Relaxed crystal structures

Zr5Sn3 (P63/mcm), relaxed in PBE:
{"group": "P6_3/mcm", "cell": {"a": 8.539, "c": 5.803}, "sites": [["Zr", "4d", "1/3", "2/3", 0], ["Zr", "6g", 0.2473, 0, 0.25], ["Sn", "6g", 0.6085, 0, 0.25]]}

Sc3Pt3Sn2 (P63/mcm), relaxed in r2SCAN:
{"group": "P6_3/mcm", "cell": {"a": 8.122, "c": 5.622}, "sites": [["Sn", "4d", "1/3", "2/3", 0], ["Sc", "6g", 0.2797, 0, 0.25], ["Pt", "6g", 0.6268, 0, 0.25]]}

Sc2Pt3Sn3 (P63/mcm), relaxed in PBE:
{"group": "P6_3/mcm", "cell": {"a": 7.979, "c": 6.059}, "sites": [["Sc", "4d", "1/3", "2/3", 0], ["Sn", "6g", 0.2904, 0, 0.25], ["Pt", "6g", 0.6316, 0, 0.25]]}

Lu2Pt3Sn3 (P63/mcm), relaxed in r2SCAN:
{"group": "P6_3/mcm", "cell": {"a": 7.965, "c": 6.338}, "sites": [["Lu", "4d", "1/3", "2/3", 0], ["Sn", "6g", 0.2892, 0, 0.25], ["Pt", "6g", 0.6336, 0, 0.25]]}

Zr2Rh3Sn3 (P63/mcm), relaxed in PBE:
{"group": "P6_3/mcm", "cell": {"a": 8.025, "c": 5.684}, "sites": [["Zr", "4d", "1/3", "2/3", 0], ["Sn", "6g", 0.2808, 0, 0.25], ["Rh", "6g", 0.6241, 0, 0.25]]}

Sc2Rh3Sn3 (P63/mcm), relaxed in PBE:
{"group": "P6_3/mcm", "cell": {"a": 7.915, "c": 5.748}, "sites": [["Sc", "4d", "1/3", "2/3", 0], ["Sn", "6g", 0.2784, 0, 0.25], ["Rh", "6g", 0.6214, 0, 0.25]]}

Sc3Zr2Sn3 (P63/mcm), relaxed in r2SCAN:
{"group": "P6_3/mcm", "cell": {"a": 8.506, "c": 5.958}, "sites": [["Zr", "4d", "1/3", "2/3", 0], ["Sc", "6g", 0.2414, 0, 0.25], ["Sn", "6g", 0.6084, 0, 0.25]]}

Sc2Zr3Sn3 (P63/mcm), relaxed in r2SCAN:
{"group": "P6_3/mcm", "cell": {"a": 8.456, "c": 5.847}, "sites": [["Sc", "4d", "1/3", "2/3", 0], ["Zr", "6g", 0.2404, 0, 0.25], ["Sn", "6g", 0.6065, 0, 0.25]]}

Sc3Pt2Sn3 (P63/mcm), relaxed in r2SCAN:
{"group": "P6_3/mcm", "cell": {"a": 8.19, "c": 5.594}, "sites": [["Pt", "4d", "1/3", "2/3", 0], ["Sc", "6g", 0.2366, 0, 0.25], ["Sn", "6g", 0.5996, 0, 0.25]]}

Sc2Ir3Sn3 (P63/mcm), relaxed in PBE:
{"group": "P6_3/mcm", "cell": {"a": 7.932, "c": 5.79}, "sites": [["Sc", "4d", "1/3", "2/3", 0], ["Sn", "6g", 0.2785, 0, 0.25], ["Ir", "6g", 0.6215, 0, 0.25]]}
